Relaxed structures from a DFT study of As on Si's site at the C core of the basal 30° Shockley partial in SiC (P63mc)

They can include metastable forms and reference structures, such as a clean host or a free molecule. Learned potentials proposed many of the starting structures, and made any amorphous part.

The defect in the dipole's cell (AsC448Si447, charge -1), relaxed in r2SCAN:
896
Lattice="19.1785 -20.1684 -0.681 18.2296 20.1684 0.7312 0 0 12.3107" pbc="T T T"
C 15.37 -0.332 0.041
C 19.057 -2.835 0.145
Si 20.82 -2.2 0.122
C 17.266 -17.956 0.195
Si 20.83 -17.33 0.202
C 20.9 -5.354 0.236
Si 19.107 -4.729 0.221
C 24.436 -2.8 0.179
Si 15.484 -2.219 0.172
Si 26.21 -2.137 0.193
C 15.55 -15.434 0.287
C 20.882 -15.44 0.253
Si 19.11 -14.808 0.262
C 19.139 -12.912 0.291
C 24.499 -12.925 0.316
Si 15.584 -12.287 0.325
Si 20.924 -12.289 0.293
C 15.593 -10.404 0.324
C 20.932 -10.397 0.302
Si 17.369 -9.771 0.3
Si 22.714 -9.762 0.323
C 17.363 -7.88 0.28
C 22.707 -7.861 0.315
Si 15.583 -7.26 0.294
Si 20.919 -7.244 0.28
C 15.564 -5.377 0.264
Si 13.781 -4.755 0.305
Si 24.475 -4.696 0.274
C 13.741 -2.868 0.26
C 13.805 -12.903 0.364
C 10.257 -10.39 0.43
C 26.288 -10.403 0.385
Si 12.037 -9.773 0.376
C 12.033 -7.893 0.356
Si 10.252 -7.284 0.424
Si 26.286 -7.212 0.391
C 10.247 -5.419 0.437
C 26.282 -5.3 0.356
Si 10.241 -2.337 0.411
Si 28.071 -9.77 0.451
C 28.067 -7.856 0.477
Si 8.475 -4.787 0.513
Si 29.896 -4.699 0.543
C 31.673 -5.351 0.598
C 8.473 -2.915 0.57
C 29.94 -2.802 0.603
C 3.213 -2.845 0.68
Si 4.992 -2.218 0.672
Si 31.754 -2.192 0.691
Si 8.629 0.234 0.683
C 5.046 -0.325 0.783
C 31.879 -0.297 0.839
Si 3.31 0.314 0.797
Si 35.419 0.321 0.843
Si 30.142 0.344 0.911
C 3.416 2.206 0.883
C 8.834 2.115 1.006
C 30.202 2.243 1.025
Si 7.043 2.788 0.95
Si 33.738 2.846 0.963
C 7.084 4.688 1.002
Si 5.3 5.339 0.969
Si 7.111 7.859 1.042
Si 28.48 2.973 1.141
Si 10.695 5.291 1.121
Si 32.016 5.376 1.07
C 10.689 7.21 1.124
C 12.495 4.677 1.249
C 28.49 4.828 1.163
Si 26.71 5.422 1.239
C 26.708 7.298 1.232
Si 12.472 7.85 1.203
Si 28.487 7.907 1.173
C 12.464 9.753 1.215
Si 24.927 10.401 1.232
C 24.928 12.28 1.232
Si 12.473 12.922 1.248
C 25.001 2.253 1.311
Si 12.516 2.772 1.332
C 17.866 4.725 1.348
C 23.184 4.754 1.318
Si 16.075 5.344 1.315
Si 21.405 5.373 1.337
C 16.053 7.244 1.277
C 21.385 7.265 1.307
Si 17.827 7.874 1.3
Si 23.154 7.898 1.284
C 17.818 9.765 1.292
C 23.149 9.777 1.269
Si 14.248 10.388 1.26
Si 19.597 10.399 1.294
C 14.253 12.29 1.283
C 19.603 12.292 1.305
Si 17.828 12.915 1.312
Si 23.159 12.91 1.278
C 17.852 14.804 1.345
C 23.172 14.791 1.314
Si 16.081 15.438 1.343
Si 21.409 15.432 1.348
Si 25.076 0.353 1.431
C 14.339 2.184 1.403
C 19.709 2.215 1.416
Si 17.917 2.833 1.411
Si 23.226 2.865 1.365
C 16.13 17.334 1.405
Si 17.921 17.964 1.425
C 18.058 -0.323 1.547
C 23.348 -0.297 1.517
Si 19.806 0.319 1.517
C 17.998 19.86 1.504
Si 14.447 0.289 1.567
C 19.925 -17.958 1.727
Si 18.163 -17.328 1.743
C 16.397 -2.848 1.712
C 21.735 -2.823 1.684
Si 18.151 -2.211 1.668
Si 23.504 -2.181 1.681
C 12.668 -0.36 1.653
C 18.212 -15.438 1.796
Si 16.444 -14.804 1.825
Si 21.79 -14.814 1.801
C 21.817 -12.915 1.83
Si 18.251 -12.289 1.835
C 18.26 -10.402 1.838
Si 20.039 -9.767 1.837
C 14.697 -7.884 1.844
C 20.032 -7.872 1.821
Si 18.248 -7.252 1.812
C 18.228 -5.366 1.772
C 23.584 -5.335 1.815
Si 16.442 -4.739 1.782
Si 21.784 -4.718 1.768
C 27.209 -2.721 1.813
Si 12.83 -2.239 1.796
C 16.47 -12.913 1.855
Si 12.923 -12.274 1.914
Si 23.606 -12.294 1.852
C 12.928 -10.398 1.907
C 23.61 -10.396 1.869
Si 14.703 -9.771 1.866
Si 25.394 -9.761 1.914
C 25.389 -7.848 1.919
Si 12.915 -7.268 1.882
Si 23.599 -7.23 1.859
C 12.899 -5.389 1.865
Si 27.192 -4.655 1.902
Si 9.364 -9.773 1.979
C 9.361 -7.9 1.97
Si 7.589 -7.276 2.032
Si 28.966 -7.225 2.033
Si 11.119 -4.768 1.961
C 11.079 -2.862 1.991
C 7.595 -5.404 2.063
C 28.977 -5.318 2.051
Si 5.837 -4.749 2.12
Si 7.654 -2.258 2.15
Si 29.052 -2.16 2.143
Si 32.582 -4.723 2.161
C 5.866 -2.857 2.186
C 32.631 -2.825 2.23
Si 2.345 -2.207 2.23
Si 34.431 -2.201 2.271
C 7.779 -0.366 2.261
C 2.408 -0.312 2.313
Si 0.661 0.32 2.328
Si 6.003 0.288 2.312
Si 27.637 0.551 2.345
C 34.518 -0.306 2.371
Si 32.761 0.329 2.405
Si 4.338 2.822 2.439
C 29.275 -0.293 2.455
C 6.114 2.178 2.458
C 32.843 2.22 2.497
C 4.389 4.716 2.493
Si 9.776 2.722 2.623
Si 31.092 2.862 2.567
C 9.789 4.645 2.628
C 31.124 4.751 2.615
Si 8 5.307 2.564
C 8.007 7.222 2.587
C 27.621 2.369 2.704
Si 29.369 5.42 2.694
C 29.376 7.296 2.704
Si 9.793 7.846 2.653
C 9.787 9.755 2.679
Si 11.569 10.39 2.744
Si 25.853 2.919 2.822
C 25.828 4.792 2.796
Si 13.394 5.322 2.789
Si 24.054 5.398 2.842
C 13.375 7.228 2.755
C 18.722 7.255 2.845
C 24.043 7.282 2.82
Si 15.154 7.863 2.805
Si 20.494 7.884 2.843
Si 25.817 7.905 2.778
C 15.144 9.758 2.805
C 20.486 9.771 2.831
C 25.815 9.777 2.763
Si 16.925 10.393 2.829
Si 22.262 10.403 2.813
C 11.57 12.3 2.772
C 16.932 12.291 2.845
C 22.267 12.291 2.819
Si 15.153 12.914 2.832
Si 20.496 12.915 2.846
C 11.605 2.131 2.879
C 22.361 2.23 2.922
Si 15.239 2.818 2.93
Si 20.58 2.847 2.941
C 15.192 4.711 2.855
C 20.529 4.736 2.886
Si 18.746 5.36 2.88
C 15.178 14.807 2.865
C 20.515 14.801 2.88
Si 18.749 15.436 2.895
C 26.057 -0.247 2.986
Si 22.451 0.335 3.035
C 17.043 2.205 2.96
C 18.791 17.33 2.955
C 15.416 -0.337 3.096
C 20.709 -0.312 3.074
Si 17.157 0.308 3.064
C 19.058 -2.835 3.222
Si 15.498 -2.224 3.239
Si 20.819 -2.199 3.2
C 17.266 -17.956 3.273
Si 20.832 -17.332 3.278
C 20.884 -15.441 3.33
Si 19.111 -14.808 3.339
C 15.568 -5.38 3.338
C 20.9 -5.354 3.314
Si 19.107 -4.729 3.298
C 13.753 -2.874 3.318
C 24.451 -2.787 3.255
Si 26.238 -2.118 3.276
Si 11.793 0.244 3.255
C 15.551 -15.434 3.364
C 13.805 -12.903 3.442
C 19.139 -12.913 3.369
C 24.498 -12.923 3.394
Si 15.584 -12.287 3.401
Si 20.924 -12.289 3.37
C 15.593 -10.405 3.399
C 20.932 -10.398 3.379
Si 17.37 -9.772 3.378
Si 22.714 -9.763 3.401
C 12.034 -7.895 3.434
C 17.364 -7.881 3.357
C 22.707 -7.862 3.393
Si 15.584 -7.261 3.372
Si 20.919 -7.244 3.358
C 26.284 -5.299 3.432
Si 13.787 -4.76 3.378
Si 24.481 -4.69 3.351
C 10.256 -10.389 3.509
C 26.288 -10.403 3.462
Si 12.037 -9.774 3.453
Si 28.071 -9.77 3.528
Si 10.253 -7.286 3.494
Si 26.286 -7.212 3.467
C 10.249 -5.421 3.508
C 28.068 -7.856 3.553
Si 8.478 -4.79 3.601
Si 29.894 -4.701 3.626
Si 10.234 -2.321 3.621
C 31.673 -5.351 3.676
C 8.474 -2.918 3.672
C 29.936 -2.804 3.693
Si 4.997 -2.219 3.742
C 3.216 -2.844 3.753
Si 31.748 -2.187 3.776
C 5.069 -0.325 3.827
C 31.859 -0.293 3.935
Si 3.322 0.313 3.855
Si 8.588 0.257 3.879
Si 35.42 0.321 3.922
Si 30.102 0.352 4.006
C 3.421 2.204 3.958
Si 7.035 2.8 4.034
Si 33.738 2.847 4.041
Si 5.299 5.342 4.048
C 10.222 -0.508 4.149
C 8.811 2.138 4.096
C 30.204 2.241 4.11
C 7.08 4.695 4.081
Si 32.017 5.376 4.147
Si 7.112 7.859 4.12
Si 28.475 2.929 4.228
C 28.486 4.803 4.244
Si 10.7 5.293 4.196
C 10.691 7.211 4.2
C 12.505 4.686 4.319
Si 26.712 5.416 4.318
C 26.709 7.295 4.31
Si 12.473 7.849 4.279
Si 28.486 7.908 4.252
C 12.465 9.752 4.292
C 23.15 9.777 4.346
Si 14.249 10.388 4.338
Si 24.927 10.402 4.31
C 24.929 12.282 4.31
Si 12.473 12.921 4.326
C 25.001 2.262 4.386
Si 12.541 2.789 4.407
Si 23.226 2.866 4.441
C 17.868 4.726 4.425
C 23.183 4.754 4.395
Si 16.077 5.347 4.393
Si 21.404 5.373 4.414
C 16.053 7.245 4.355
C 21.384 7.265 4.384
Si 17.828 7.875 4.377
Si 23.154 7.898 4.361
C 17.818 9.765 4.369
Si 19.597 10.399 4.372
C 14.253 12.29 4.361
C 19.603 12.292 4.383
Si 17.828 12.914 4.39
Si 23.159 12.911 4.355
C 17.852 14.804 4.424
C 23.173 14.793 4.388
Si 16.081 15.437 4.421
Si 21.41 15.433 4.424
Si 25.115 0.37 4.493
C 14.366 2.189 4.474
C 19.713 2.216 4.494
Si 17.922 2.835 4.489
C 16.131 17.333 4.482
Si 17.92 17.964 4.504
C 18.069 -0.32 4.623
C 23.367 -0.288 4.578
Si 14.555 0.291 4.628
Si 19.812 0.32 4.595
C 17.997 19.859 4.585
Si 18.153 -2.208 4.746
C 12.863 -0.372 4.689
C 19.929 -17.959 4.804
Si 18.165 -17.329 4.821
C 18.228 -5.366 4.85
Si 21.786 -4.716 4.845
C 16.398 -2.847 4.789
C 21.738 -2.82 4.759
Si 23.508 -2.173 4.754
C 18.213 -15.439 4.874
Si 16.445 -14.805 4.903
Si 21.788 -14.811 4.879
C 16.469 -12.912 4.933
C 21.816 -12.913 4.908
Si 18.251 -12.289 4.913
Si 23.606 -12.294 4.931
C 18.26 -10.402 4.916
C 23.61 -10.396 4.947
Si 14.707 -9.776 4.943
Si 20.039 -9.768 4.915
C 14.707 -7.895 4.921
C 20.032 -7.872 4.899
Si 18.248 -7.252 4.89
Si 23.599 -7.23 4.934
C 12.931 -5.422 4.94
C 23.585 -5.335 4.889
Si 16.442 -4.738 4.86
C 27.199 -2.731 4.894
Si 12.885 -2.263 4.867
Si 12.924 -12.273 4.992
C 12.929 -10.396 4.985
Si 25.394 -9.76 4.991
C 25.389 -7.847 4.996
Si 12.931 -7.285 4.959
Si 11.158 -4.832 5.032
Si 27.19 -4.658 4.98
C 11.175 -3.004 5.046
Si 9.366 -9.768 5.058
C 9.366 -7.889 5.05
Si 7.589 -7.274 5.112
Si 28.966 -7.227 5.111
C 7.592 -5.403 5.142
C 28.974 -5.322 5.129
Si 5.832 -4.752 5.198
Si 32.583 -4.724 5.238
Si 7.61 -2.244 5.229
Si 29.023 -2.148 5.222
C 5.846 -2.867 5.264
C 32.636 -2.828 5.305
Si 2.352 -2.208 5.307
Si 34.433 -2.201 5.347
C 7.626 -0.354 5.346
C 2.43 -0.312 5.388
C 34.524 -0.306 5.446
Si 0.671 0.318 5.404
Si 5.936 0.302 5.397
C 29.162 -0.262 5.516
Si 32.772 0.331 5.474
C 6.098 2.19 5.537
Si 4.332 2.83 5.519
C 32.847 2.221 5.575
Si 31.095 2.864 5.641
C 4.385 4.721 5.571
Si 8.004 5.307 5.641
Si 9.806 2.732 5.69
C 9.799 4.651 5.704
C 31.126 4.752 5.692
C 8.008 7.222 5.665
Si 9.794 7.846 5.731
C 27.592 2.373 5.777
Si 29.371 5.422 5.763
C 13.375 7.23 5.834
C 29.377 7.297 5.779
C 9.787 9.755 5.756
C 25.817 9.78 5.84
Si 11.57 10.39 5.822
C 11.57 12.299 5.85
C 10.267 -0.503 5.907
C 11.65 2.15 5.935
Si 25.838 2.929 5.897
C 15.194 4.716 5.934
C 25.822 4.798 5.876
Si 13.395 5.324 5.87
Si 24.051 5.401 5.919
C 18.722 7.255 5.923
C 24.042 7.285 5.898
Si 15.154 7.863 5.883
Si 20.494 7.884 5.921
Si 25.818 7.906 5.855
C 15.144 9.758 5.883
C 20.486 9.771 5.909
Si 16.925 10.393 5.906
Si 22.263 10.404 5.891
C 16.932 12.29 5.923
C 22.268 12.292 5.897
Si 15.153 12.913 5.91
Si 20.496 12.916 5.923
C 15.179 14.806 5.943
C 25.95 -0.284 6.042
C 17.051 2.209 6.038
C 22.365 2.231 6.001
Si 15.246 2.824 6.009
Si 20.582 2.847 6.02
C 20.53 4.736 5.964
Si 18.746 5.36 5.959
C 20.517 14.803 5.958
Si 18.75 15.437 5.973
C 18.795 17.331 6.032
Si 22.462 0.336 6.106
Si 27.591 0.555 6.14
C 15.459 -0.329 6.183
C 20.716 -0.31 6.153
Si 11.919 0.255 6.156
Si 17.18 0.311 6.15
C 19.059 -2.833 6.3
C 24.434 -2.8 6.334
Si 15.508 -2.215 6.324
Si 20.822 -2.198 6.278
Si 26.21 -2.137 6.348
C 17.266 -17.957 6.351
Si 20.833 -17.332 6.357
C 15.55 -15.434 6.442
C 20.884 -15.441 6.408
Si 19.112 -14.809 6.417
C 19.14 -12.913 6.447
Si 20.925 -12.29 6.448
C 17.365 -7.881 6.436
Si 15.585 -7.26 6.45
Si 20.92 -7.243 6.435
C 15.57 -5.379 6.418
C 20.901 -5.353 6.391
Si 19.108 -4.728 6.376
Si 24.475 -4.696 6.429
C 13.764 -2.875 6.406
C 13.805 -12.903 6.52
C 24.5 -12.926 6.471
Si 15.584 -12.287 6.48
C 15.593 -10.404 6.48
C 20.932 -10.398 6.457
C 26.288 -10.402 6.539
Si 12.037 -9.771 6.532
Si 17.37 -9.771 6.456
Si 22.714 -9.762 6.478
C 12.034 -7.891 6.512
C 22.708 -7.861 6.47
Si 26.286 -7.212 6.546
C 26.282 -5.299 6.512
Si 13.79 -4.755 6.457
Si 10.266 -2.296 6.527
C 10.258 -10.39 6.586
Si 28.071 -9.769 6.606
C 28.067 -7.856 6.632
Si 10.255 -7.276 6.582
C 10.255 -5.404 6.594
Si 8.485 -4.776 6.669
Si 29.896 -4.699 6.699
C 8.496 -2.899 6.719
C 31.673 -5.351 6.753
C 3.218 -2.843 6.834
C 29.94 -2.802 6.759
Si 5 -2.219 6.825
Si 31.753 -2.192 6.847
Si 8.711 0.245 6.803
C 5.071 -0.326 6.928
Si 3.325 0.313 6.948
C 31.879 -0.297 6.994
Si 35.418 0.321 6.999
C 3.421 2.204 7.038
Si 30.142 0.344 7.066
Si 7.053 2.785 7.101
Si 33.738 2.846 7.119
Si 5.303 5.337 7.124
C 8.849 2.123 7.153
C 30.202 2.243 7.181
C 7.088 4.687 7.157
Si 32.016 5.376 7.225
Si 7.111 7.86 7.197
Si 28.48 2.973 7.296
C 28.49 4.828 7.318
Si 10.699 5.294 7.278
C 10.69 7.213 7.279
Si 28.488 7.907 7.329
C 12.502 4.686 7.402
Si 26.71 5.422 7.395
C 16.053 7.246 7.434
C 26.708 7.298 7.388
Si 12.473 7.85 7.358
Si 23.154 7.898 7.439
C 12.465 9.753 7.37
C 17.818 9.765 7.447
C 23.15 9.777 7.424
Si 14.249 10.388 7.416
Si 19.597 10.399 7.449
Si 24.927 10.401 7.387
C 14.253 12.29 7.438
C 24.928 12.281 7.387
Si 12.473 12.921 7.404
Si 23.159 12.911 7.433
C 14.365 2.196 7.55
C 25.001 2.253 7.468
Si 12.541 2.782 7.485
Si 23.225 2.865 7.522
C 17.867 4.727 7.505
C 23.183 4.754 7.474
Si 16.076 5.347 7.474
Si 21.404 5.373 7.493
C 21.384 7.265 7.462
Si 17.827 7.875 7.456
C 19.603 12.292 7.46
Si 17.828 12.915 7.467
C 17.852 14.804 7.501
C 23.174 14.793 7.469
Si 16.081 15.438 7.498
Si 21.411 15.433 7.503
Si 25.075 0.353 7.588
C 19.713 2.217 7.574
Si 17.921 2.836 7.569
C 16.13 17.334 7.56
Si 17.921 17.964 7.581
C 12.841 -0.356 7.68
C 18.072 -0.319 7.713
C 23.347 -0.297 7.675
Si 14.525 0.3 7.689
Si 19.814 0.321 7.678
C 17.998 19.859 7.66
C 21.734 -2.822 7.841
Si 18.155 -2.207 7.827
Si 23.503 -2.181 7.838
C 19.927 -17.958 7.881
Si 18.164 -17.328 7.898
C 18.23 -5.365 7.928
Si 16.445 -4.736 7.938
Si 21.784 -4.717 7.924
C 16.403 -2.846 7.871
Si 12.865 -2.206 7.931
C 18.213 -15.439 7.951
Si 16.445 -14.804 7.98
Si 21.791 -14.815 7.956
C 16.47 -12.913 8.01
C 21.817 -12.915 7.985
Si 18.251 -12.289 7.99
Si 23.606 -12.294 8.007
C 18.26 -10.402 7.994
C 23.61 -10.396 8.024
Si 14.702 -9.769 8.021
Si 20.039 -9.767 7.992
C 14.696 -7.88 7.999
C 20.032 -7.872 7.976
Si 12.914 -7.258 8.037
Si 18.249 -7.251 7.967
Si 23.599 -7.23 8.014
C 12.899 -5.375 8.018
C 23.584 -5.334 7.971
C 27.208 -2.721 7.969
Si 12.923 -12.273 8.07
C 12.928 -10.397 8.062
Si 9.365 -9.77 8.134
Si 25.394 -9.76 8.069
C 9.363 -7.896 8.124
C 25.389 -7.848 8.074
Si 11.123 -4.729 8.117
Si 27.192 -4.655 8.057
C 11.083 -2.795 8.148
Si 7.59 -7.272 8.185
Si 28.966 -7.225 8.189
C 7.598 -5.4 8.213
C 28.976 -5.318 8.206
Si 5.841 -4.746 8.275
Si 32.581 -4.723 8.317
C 5.875 -2.854 8.338
Si 7.67 -2.253 8.303
Si 29.052 -2.16 8.299
C 32.631 -2.825 8.385
Si 2.348 -2.208 8.384
Si 34.431 -2.201 8.426
C 7.828 -0.365 8.399
C 2.415 -0.313 8.462
C 34.518 -0.306 8.526
Si 0.665 0.319 8.48
Si 6.03 0.286 8.459
Si 27.636 0.551 8.501
C 29.274 -0.293 8.61
Si 32.761 0.33 8.56
C 6.122 2.176 8.61
Si 4.343 2.819 8.593
C 4.391 4.714 8.648
C 32.843 2.22 8.653
Si 31.092 2.862 8.722
Si 7.998 5.313 8.719
C 8.005 7.226 8.742
Si 9.77 2.738 8.772
C 9.784 4.658 8.784
C 31.124 4.751 8.77
Si 29.37 5.42 8.849
Si 9.792 7.848 8.809
C 9.787 9.756 8.834
C 27.621 2.369 8.859
Si 13.392 5.324 8.95
C 13.375 7.23 8.912
C 29.376 7.296 8.86
Si 25.818 7.906 8.933
C 25.816 9.778 8.917
Si 11.57 10.39 8.9
C 11.57 12.3 8.927
C 11.608 2.21 9.024
Si 25.853 2.919 8.977
C 15.191 4.714 9.014
C 20.529 4.737 9.043
C 25.828 4.792 8.952
Si 18.745 5.36 9.038
Si 24.054 5.398 8.997
C 18.721 7.255 9.002
C 24.044 7.283 8.976
Si 15.153 7.863 8.962
Si 20.493 7.884 8.999
C 15.144 9.758 8.961
C 20.486 9.771 8.986
Si 16.925 10.393 8.984
Si 22.262 10.404 8.968
C 16.932 12.291 9.001
C 22.267 12.291 8.974
Si 15.153 12.914 8.988
Si 20.496 12.916 9.001
C 15.178 14.807 9.021
C 20.516 14.802 9.035
C 26.057 -0.247 9.142
C 17.043 2.207 9.117
C 22.36 2.231 9.08
Si 15.238 2.82 9.086
Si 20.579 2.848 9.1
Si 18.749 15.436 9.05
C 18.793 17.33 9.109
C 20.706 -0.311 9.238
As 11.488 0.183 9.196
Si 17.154 0.31 9.228
Si 22.449 0.336 9.195
C 15.418 -0.333 9.257
C 17.267 -17.956 9.428
Si 20.833 -17.332 9.432
C 19.056 -2.834 9.382
C 24.451 -2.787 9.411
Si 15.495 -2.217 9.396
Si 20.817 -2.198 9.359
Si 26.238 -2.118 9.432
C 15.551 -15.434 9.519
C 20.884 -15.441 9.485
Si 19.112 -14.809 9.494
C 19.139 -12.913 9.524
C 24.497 -12.922 9.549
Si 20.924 -12.289 9.525
C 20.932 -10.398 9.534
Si 17.369 -9.771 9.533
C 17.364 -7.879 9.512
C 22.707 -7.862 9.548
Si 15.583 -7.258 9.527
Si 20.919 -7.244 9.514
C 15.567 -5.376 9.494
C 20.899 -5.354 9.471
Si 13.786 -4.75 9.531
Si 19.106 -4.728 9.455
Si 24.481 -4.69 9.507
C 13.752 -2.865 9.472
C 13.806 -12.903 9.597
Si 15.584 -12.287 9.556
C 15.593 -10.403 9.554
C 26.287 -10.402 9.618
Si 12.037 -9.77 9.607
Si 22.714 -9.763 9.556
C 12.034 -7.891 9.588
Si 10.254 -7.277 9.646
Si 26.286 -7.212 9.623
C 26.284 -5.299 9.588
C 10.257 -10.388 9.663
Si 28.071 -9.769 9.683
C 28.068 -7.855 9.709
C 10.25 -5.409 9.658
C 31.673 -5.351 9.831
Si 8.476 -4.784 9.755
Si 29.894 -4.701 9.781
C 8.463 -2.921 9.829
C 29.936 -2.804 9.849
Si 10.211 -2.272 9.831
C 3.218 -2.843 9.906
Si 5.001 -2.219 9.896
Si 31.748 -2.188 9.931
C 5.075 -0.324 9.972
Si 3.325 0.313 10.004
C 31.859 -0.293 10.09
Si 8.57 0.261 10.076
Si 35.421 0.321 10.076
C 3.422 2.204 10.112
Si 30.102 0.352 10.161
C 8.806 2.145 10.247
Si 7.031 2.803 10.187
Si 33.738 2.847 10.196
C 7.077 4.698 10.236
Si 5.297 5.344 10.203
C 30.205 2.241 10.265
Si 32.017 5.376 10.302
Si 7.11 7.86 10.275
Si 28.475 2.929 10.383
C 28.486 4.804 10.399
Si 10.697 5.294 10.354
C 10.689 7.213 10.357
Si 12.472 7.849 10.437
Si 28.487 7.909 10.407
C 12.465 9.753 10.448
C 25.001 2.262 10.542
C 12.499 4.69 10.482
Si 26.712 5.417 10.473
C 16.052 7.244 10.512
C 21.385 7.266 10.54
C 26.71 7.296 10.465
Si 17.827 7.874 10.534
Si 23.154 7.898 10.516
C 17.818 9.765 10.525
C 23.15 9.777 10.501
Si 14.248 10.388 10.494
Si 19.596 10.399 10.527
Si 24.927 10.402 10.464
C 14.253 12.29 10.516
C 19.603 12.292 10.538
C 24.929 12.282 10.462
Si 12.473 12.921 10.482
Si 17.828 12.915 10.545
Si 23.16 12.912 10.509
C 23.174 14.794 10.541
C 10.079 -0.553 10.639
Si 25.115 0.37 10.649
C 14.347 2.184 10.625
Si 12.531 2.785 10.559
Si 17.914 2.833 10.648
Si 23.226 2.867 10.597
C 17.865 4.725 10.584
C 23.183 4.755 10.551
Si 16.073 5.345 10.552
Si 21.405 5.374 10.57
C 17.852 14.804 10.579
Si 16.081 15.437 10.576
Si 21.411 15.433 10.578
C 16.131 17.333 10.637
C 23.368 -0.289 10.735
C 19.707 2.215 10.653
Si 17.921 17.964 10.658
C 17.999 19.859 10.738
C 12.775 -0.39 10.828
C 18.047 -0.321 10.794
Si 14.481 0.285 10.754
Si 19.799 0.319 10.758
C 21.739 -2.82 10.916
Si 18.145 -2.209 10.906
Si 23.508 -2.174 10.91
C 19.929 -17.959 10.959
Si 18.165 -17.329 10.976
C 18.213 -15.439 11.029
Si 21.786 -14.809 11.035
Si 18.247 -7.251 11.045
C 18.225 -5.365 11.006
C 23.585 -5.335 11.045
Si 16.438 -4.735 11.017
Si 21.786 -4.716 11.001
C 16.389 -2.844 10.951
C 27.2 -2.731 11.049
Si 12.857 -2.264 11.016
Si 16.444 -14.805 11.058
C 16.469 -12.912 11.088
C 21.815 -12.912 11.063
Si 12.924 -12.272 11.146
Si 18.25 -12.289 11.068
Si 23.605 -12.293 11.086
C 12.929 -10.396 11.139
C 18.259 -10.401 11.071
C 23.61 -10.395 11.102
Si 14.707 -9.775 11.098
Si 20.038 -9.767 11.07
Si 25.394 -9.76 11.147
C 14.706 -7.894 11.076
C 20.031 -7.872 11.054
Si 12.93 -7.282 11.114
Si 23.599 -7.23 11.09
C 12.928 -5.418 11.095
Si 27.19 -4.658 11.135
Si 9.366 -9.767 11.211
C 9.365 -7.889 11.201
C 25.389 -7.847 11.152
Si 11.15 -4.832 11.189
C 11.158 -3.012 11.224
Si 7.588 -7.275 11.265
Si 28.966 -7.227 11.267
C 7.588 -5.407 11.295
C 28.974 -5.322 11.285
Si 5.829 -4.752 11.353
Si 32.583 -4.724 11.393
C 5.838 -2.868 11.422
Si 7.6 -2.24 11.387
Si 29.023 -2.148 11.378
C 32.636 -2.828 11.46
Si 2.353 -2.208 11.461
Si 34.433 -2.201 11.502
C 2.43 -0.312 11.539
C 7.57 -0.347 11.53
C 34.525 -0.306 11.6
Si 0.671 0.318 11.557
Si 5.902 0.309 11.562
Si 32.773 0.331 11.629
C 29.163 -0.263 11.671
C 6.089 2.196 11.693
C 32.847 2.221 11.73
Si 4.327 2.836 11.674
C 4.382 4.725 11.726
Si 9.789 2.728 11.845
Si 31.096 2.864 11.796
C 31.126 4.752 11.847
Si 8 5.308 11.796
C 8.006 7.223 11.82
C 27.592 2.373 11.932
C 9.791 4.65 11.861
Si 29.371 5.422 11.918
C 29.377 7.298 11.934
Si 9.792 7.847 11.886
C 9.787 9.755 11.912
C 25.823 4.799 12.031
Si 13.389 5.321 12.027
C 13.374 7.228 11.992
Si 15.153 7.863 12.04
Si 25.818 7.906 12.01
C 15.144 9.758 12.038
C 25.816 9.78 11.995
Si 11.569 10.39 11.978
Si 22.263 10.404 12.046
C 11.57 12.299 12.005
C 11.624 2.143 12.088
Si 25.839 2.93 12.052
C 15.187 4.708 12.091
C 20.53 4.736 12.119
Si 18.746 5.359 12.114
Si 24.052 5.402 12.075
C 18.722 7.255 12.079
C 24.042 7.285 12.053
Si 20.494 7.885 12.077
C 20.486 9.771 12.064
Si 16.925 10.393 12.062
C 16.932 12.29 12.078
C 22.268 12.292 12.051
Si 15.153 12.914 12.065
Si 20.496 12.916 12.078
C 15.179 14.806 12.098
C 20.517 14.803 12.112
Si 18.75 15.437 12.128
C 10.182 -0.545 12.23
C 25.951 -0.284 12.197
C 17.032 2.204 12.196
C 22.363 2.23 12.156
Si 15.227 2.811 12.164
Si 20.58 2.847 12.176
C 18.795 17.331 12.187
C 20.713 -0.312 12.308
Si 11.825 0.247 12.313
Si 17.128 0.308 12.312
Si 22.46 0.335 12.261
Si 27.592 0.555 12.295
